Relaxed surfaces of Sn (Fd-3m)

Miller indices refer to the conventional cell with roughly a = 6.5 Å. A slab's termination, or an adsorbate's site, needn't be the most stable one. Unless it was free, the lattice is the bulk crystal's, which may come from another functional.

A (100) slab (Sn20), relaxed in r2SCAN+rVV10:
20
Lattice="4.6191 0 0 0 9.2383 0 0 0 28.978" pbc="T T F"
Sn 4.614 2.773 6.891
Sn 4.614 5.466 7.855
Sn 2.304 2.44 8.644
Sn 2.304 6.833 8.744
Sn 2.304 0.051 10.23
Sn 2.304 4.534 10.587
Sn 4.614 9.21 11.89
Sn 4.614 4.613 12.209
Sn 4.614 2.191 13.672
Sn 4.614 7.018 13.687
Sn 2.304 2.188 15.307
Sn 2.304 7.014 15.322
Sn 2.304 4.593 16.784
Sn 2.304 9.233 17.104
Sn 4.614 4.672 18.407
Sn 4.614 9.154 18.763
Sn 4.614 2.372 20.25
Sn 4.614 6.765 20.35
Sn 2.304 3.739 21.139
Sn 2.304 6.433 22.103

A (211) slab (Sn24), relaxed in r2SCAN+rVV10:
24
Lattice="4.6191 0 0 0 11.3145 0 0 0 30.2812" pbc="T T F"
Sn 2.31 8.174 7.852
Sn 0 9.603 8.79
Sn 2.31 5.77 9.379
Sn 0 4.102 9.587
Sn 0 1.031 9.731
Sn 2.31 8.548 11.021
Sn 2.31 0.164 11.218
Sn 0 4.627 12.423
Sn 0 7.477 12.365
Sn 2.31 3.761 13.81
Sn 2.31 0.941 13.937
Sn 0 8.494 15.023
Sn 0 11.307 15.258
Sn 2.31 7.545 16.344
Sn 2.31 4.725 16.471
Sn 0 1.009 17.916
Sn 0 3.859 17.858
Sn 2.31 8.322 19.063
Sn 2.31 11.252 19.26
Sn 0 7.455 20.55
Sn 0 4.384 20.694
Sn 2.31 2.716 20.902
Sn 0 10.197 21.491
Sn 2.31 0.312 22.429

A (511) slab (Sn48), relaxed in r2SCAN+rVV10:
48
Lattice="9.2383 0 0 -2.3096 12.0009 0 0 0 28.4232" pbc="T T F"
Sn 2.455 1.412 6.939
Sn 1.45 6.874 7.81
Sn 7.811 6.842 8.013
Sn 6.937 4.055 8.15
Sn 7.098 1.093 8.234
Sn 2.379 4.166 8.307
Sn 4.461 0.025 8.636
Sn 0.451 0.056 8.562
Sn 2.227 9.201 9.5
Sn 7.057 9.312 9.496
Sn 4.704 4.339 9.908
Sn -0.005 4.696 9.896
Sn -0.199 1.831 10.811
Sn 4.493 1.709 10.96
Sn 4.644 8.943 11.021
Sn 0.01 8.975 11.296
Sn 4.652 6.253 11.993
Sn 0.002 6.303 12.241
Sn 2.14 1.42 12.461
Sn 6.814 1.366 12.499
Sn 4.557 10.676 13.309
Sn -0.028 10.782 13.463
Sn 2.388 5.781 13.658
Sn 6.867 5.752 13.689
Sn 2.332 3.132 14.697
Sn 6.916 3.1 14.714
Sn 6.848 10.275 14.904
Sn 2.306 10.339 15.028
Sn 2.223 7.622 15.793
Sn 6.745 7.627 15.796
Sn 0.02 2.608 16.243
Sn 4.627 2.598 16.3
Sn 6.923 11.917 17.209
Sn -0.145 7.257 17.278
Sn 4.475 7.178 17.446
Sn 2.296 11.965 17.392
Sn -0.033 4.596 18.246
Sn 4.629 4.502 18.383
Sn 4.675 11.592 18.969
Sn -0.077 11.686 18.998
Sn -0.123 8.784 19.705
Sn 2.253 4.435 19.934
Sn 4.927 8.746 19.859
Sn 6.941 4.679 20.045
Sn 8.066 2.04 20.255
Sn 2.383 7.441 20.271
Sn 1.593 1.75 21.139
Sn 7.098 7.441 21.375

A (310) slab (Sn30), relaxed in r2SCAN+rVV10:
30
Lattice="6.5324 0 0 0 10.3287 0 0 0 28.7402" pbc="T T F"
Sn 3.63 2.529 7.936
Sn 4.536 7.693 7.936
Sn 5.454 0.124 7.965
Sn 2.712 5.288 7.965
Sn 1.501 0.924 9.103
Sn 0.133 6.088 9.103
Sn 4.846 4.104 10.157
Sn 3.319 9.268 10.157
Sn 0 2.043 11.263
Sn 1.633 7.208 11.263
Sn 3.295 5.162 12.304
Sn 4.871 10.326 12.304
Sn 1.623 3.11 13.327
Sn 0.01 8.274 13.327
Sn 3.237 1.033 14.37
Sn 4.928 6.197 14.37
Sn 0.01 4.12 15.413
Sn 1.623 9.285 15.413
Sn 4.871 2.068 16.437
Sn 3.295 7.232 16.437
Sn 0 0.023 17.477
Sn 1.633 5.187 17.477
Sn 3.319 3.126 18.583
Sn 4.846 8.29 18.583
Sn 1.501 1.142 19.637
Sn 0.133 6.306 19.637
Sn 5.454 1.942 20.775
Sn 4.536 4.701 20.804
Sn 2.712 7.107 20.775
Sn 3.63 9.866 20.804

A (221) slab (Sn28), relaxed in r2SCAN+rVV10:
28
Lattice="4.6191 0 0 0 13.8574 0 0 0 28.978" pbc="T T F"
Sn 0 1.532 7.275
Sn 0 5.002 7.305
Sn 2.31 3.321 8.269
Sn 0 7.348 9.243
Sn 2.31 9.034 9.391
Sn 0 13.453 9.578
Sn 2.31 11.817 10.136
Sn 2.31 3.075 11.077
Sn 0 1.57 11.641
Sn 0 6.888 12.097
Sn 2.31 5.352 12.714
Sn 2.31 10.855 12.881
Sn 0 9.317 13.53
Sn 0 0.776 14.313
Sn 2.31 13.081 14.665
Sn 2.31 4.541 15.448
Sn 0 3.002 16.097
Sn 0 8.505 16.264
Sn 2.31 6.97 16.881
Sn 2.31 12.287 17.337
Sn 0 10.782 17.901
Sn 0 2.04 18.842
Sn 2.31 0.405 19.4
Sn 0 4.823 19.587
Sn 2.31 6.51 19.735
Sn 0 10.537 20.709
Sn 2.31 8.855 21.673
Sn 2.31 12.326 21.703

A (311) slab (Sn16), relaxed in r2SCAN+rVV10:
16
Lattice="4.6191 0 0 -2.3096 7.66 0 0 0 29.5445" pbc="T T F"
Sn 0 0.01 8.363
Sn 2.31 1.71 8.437
Sn 2.31 4.681 8.922
Sn 0 4.216 10.564
Sn 0 1.39 11.033
Sn 2.31 0.679 12.554
Sn 0 5.565 13.049
Sn 2.31 4.875 14.537
Sn 2.31 2.089 15.007
Sn 0 1.398 16.496
Sn 2.31 6.285 16.99
Sn 0 5.573 18.512
Sn 0 2.747 18.98
Sn 2.31 2.283 20.623
Sn 2.31 5.254 21.107
Sn 0 6.954 21.181

A (210) slab (Sn44), relaxed in r2SCAN+rVV10:
44
Lattice="6.5324 0 0 0 14.607 0 0 0 30.3477" pbc="T T F"
Sn 5.562 2.829 7.21
Sn 4.993 12.292 8.149
Sn 6.17 0.326 8.491
Sn 1.172 4.652 8.467
Sn 1.969 7.447 8.713
Sn 3.484 3.04 9.244
Sn 0.111 9.899 9.179
Sn 2 0.691 10.007
Sn 4.629 7.969 9.995
Sn 3.507 12.933 10.621
Sn 6.501 5.935 10.819
Sn 1.612 10.882 11.448
Sn 5.001 3.62 11.567
Sn 0.164 1.393 12.162
Sn 3.312 8.816 12.339
Sn 4.955 13.857 12.908
Sn 1.677 6.615 13.007
Sn 3.303 4.37 13.7
Sn 0.079 11.714 13.692
Sn 1.7 2.159 14.451
Sn 4.975 9.53 14.478
Sn 3.391 0 15.174
Sn 0.027 7.304 15.174
Sn 4.975 5.077 15.87
Sn 1.7 12.448 15.896
Sn 3.303 10.237 16.647
Sn 0.079 2.893 16.656
Sn 1.677 7.992 17.341
Sn 4.955 0.75 17.44
Sn 3.312 5.791 18.009
Sn 0.164 13.214 18.186
Sn 5.001 10.987 18.781
Sn 1.612 3.725 18.9
Sn 6.501 8.672 19.529
Sn 3.507 1.674 19.727
Sn 2 13.916 20.341
Sn 4.629 6.638 20.353
Sn 3.484 11.567 21.104
Sn 0.111 4.708 21.168
Sn 1.969 7.16 21.635
Sn 1.172 9.955 21.881
Sn 6.17 14.281 21.857
Sn 4.993 2.315 22.198
Sn 5.562 11.778 23.138

A (211) slab (Sn48), relaxed in r2SCAN+rVV10:
48
Lattice="9.2383 0 0 0 11.3145 0 0 0 28.9477" pbc="T T F"
Sn 0.83 0.293 6.904
Sn 3.843 0.292 6.941
Sn 2.311 4.43 7.799
Sn 0.239 9.02 7.84
Sn 4.399 9.011 7.866
Sn 6.94 7.766 8.449
Sn 2.311 7.216 8.572
Sn 6.938 4.962 9.032
Sn 0.195 3.738 9.647
Sn 4.438 3.744 9.639
Sn 0.039 0.841 9.656
Sn 4.592 0.851 9.705
Sn 6.95 0.002 11.049
Sn 2.298 0.063 11.184
Sn 2.329 8.523 11.152
Sn 6.928 8.486 11.238
Sn 0.027 4.708 12.347
Sn 4.607 4.676 12.346
Sn 0.036 7.54 12.504
Sn 4.601 7.508 12.518
Sn 6.979 0.958 13.724
Sn 2.311 3.761 13.744
Sn 6.941 3.795 13.684
Sn 2.275 0.934 13.854
Sn 4.658 11.307 15.016
Sn 0.01 8.462 15.182
Sn 4.63 8.486 15.177
Sn 9.211 11.296 15.195
Sn 2.342 4.746 16.394
Sn 6.911 4.731 16.361
Sn 2.333 7.581 16.573
Sn 6.925 7.564 16.556
Sn 4.65 0.821 17.691
Sn 4.634 3.664 17.664
Sn 0 3.794 17.659
Sn 9.225 0.978 17.858
Sn 2.354 0.126 19.205
Sn 6.899 0.11 19.257
Sn 7.192 8.535 19.266
Sn 2.052 8.555 19.279
Sn 4.619 7.508 19.787
Sn 4.625 4.731 20.337
Sn 0.006 4.72 20.356
Sn 2.337 3.176 21.045
Sn 6.912 3.185 21.051
Sn 0.001 7.57 21.114
Sn 3.092 0.65 21.992
Sn 6.131 0.672 22.019

A (331) slab (Sn20), relaxed in r2SCAN+rVV10:
20
Lattice="4.6191 0 0 2.3096 10.0672 0 0 0 28.1425" pbc="T T F"
Sn 2.31 9.955 7.355
Sn 2.31 1.436 8.041
Sn 4.619 5.516 8.203
Sn 2.31 4.071 9.138
Sn 2.31 9.031 10.077
Sn 4.619 7.355 10.415
Sn 2.31 2.648 11.628
Sn 4.619 1.045 12.021
Sn 4.619 6.393 13.081
Sn 2.31 4.797 13.503
Sn 2.31 10.038 14.64
Sn 4.619 8.443 15.062
Sn 2.31 3.724 16.122
Sn 4.619 2.121 16.514
Sn 4.619 7.481 17.727
Sn 2.31 5.805 18.065
Sn 4.619 0.698 19.004
Sn 4.619 9.32 19.939
Sn 4.619 3.332 20.101
Sn 2.31 4.881 20.787

A (511) slab (Sn48), relaxed in r2SCAN+rVV10 with the first 20 atoms held:
48
Lattice="9.2383 0 0 -2.3096 12.0009 0 0 0 29.366" pbc="T T F"
Sn 0 6.223 12.169
Sn 4.619 6.223 12.169
Sn 2.31 1.333 12.483
Sn 6.929 1.333 12.483
Sn 0 10.667 13.426
Sn 4.619 10.667 13.426
Sn 2.31 5.778 13.74
Sn 6.929 5.778 13.74
Sn 2.31 3.111 14.683
Sn 6.929 3.111 14.683
Sn 2.31 10.223 14.997
Sn 6.929 10.223 14.997
Sn 2.31 7.556 15.94
Sn 6.929 7.556 15.94
Sn 0 2.667 16.254
Sn 4.619 2.667 16.254
Sn 0 0 17.197
Sn 4.619 0 17.197
Sn 0 7.112 17.512
Sn 4.619 7.112 17.512
Sn 6.846 1.551 6.779
Sn 3.003 7.535 7.198
Sn 5.76 6.973 8.079
Sn 6.892 4.323 8.157
Sn 2.332 5.337 8.826
Sn 3.054 11.974 8.771
Sn 6.033 11.981 8.8
Sn 2.404 9.25 9.515
Sn 6.864 9.276 9.517
Sn 4.668 4.321 10.039
Sn -0.104 4.402 9.953
Sn 4.624 1.637 10.924
Sn -0.002 1.7 10.882
Sn 0.017 8.921 11.117
Sn 4.622 8.893 11.246
Sn 0.051 4.445 18.417
Sn 4.646 4.44 18.498
Sn 4.646 11.648 18.873
Sn -0.036 11.698 18.865
Sn -0.038 8.883 19.732
Sn 5.09 8.857 19.813
Sn 2.31 4.014 20.096
Sn 6.976 4.609 20.177
Sn 8.108 1.955 20.324
Sn 2.512 8.002 20.622
Sn 1.623 1.379 21.178
Sn 7.258 7.431 21.431
Sn 1.142 5.926 21.918

A (110) slab (Sn14), relaxed in r2SCAN+rVV10:
14
Lattice="4.6191 0 0 0 6.5324 0 0 0 28.1374" pbc="T T F"
Sn 2.298 1.904 6.747
Sn 4.607 0.544 7.743
Sn 2.302 3.189 9.348
Sn 4.611 4.863 9.482
Sn 2.298 1.627 11.723
Sn 4.608 6.513 11.801
Sn 2.297 3.254 14.038
Sn 4.607 4.887 14.125
Sn 2.296 1.627 16.362
Sn 4.606 6.514 16.44
Sn 2.293 3.278 18.681
Sn 4.602 4.951 18.814
Sn 2.297 1.065 20.419
Sn 4.606 6.237 21.416

A (531) slab (Sn28), relaxed in r2SCAN+rVV10:
28
Lattice="8.0006 0 0 -1.3334 7.8887 0 0 0 28.9105" pbc="T T F"
Sn 1.117 0.13 7.064
Sn 3.77 1.611 7.94
Sn 6.852 1.645 7.963
Sn 2.72 3.978 9.103
Sn -0.121 3.985 9.317
Sn 6.732 6.684 9.473
Sn 4.032 6.175 10.34
Sn 3.91 0.737 10.688
Sn 1.3 0.18 11.621
Sn -0.013 2.684 11.867
Sn 5.298 2.251 12.652
Sn 4.025 4.774 12.849
Sn 1.384 4.272 13.759
Sn 0.015 6.728 14.091
Sn 5.319 6.344 14.82
Sn 5.284 0.912 15.151
Sn 2.642 0.41 16.061
Sn 1.369 2.933 16.259
Sn 6.68 2.5 17.043
Sn 5.367 5.004 17.29
Sn 2.757 4.447 18.222
Sn 1.302 6.897 18.57
Sn 6.603 6.388 19.438
Sn 6.788 1.199 19.593
Sn 3.947 1.206 19.807
Sn -0.185 3.539 20.947
Sn 2.897 3.573 20.971
Sn 5.55 5.054 21.846
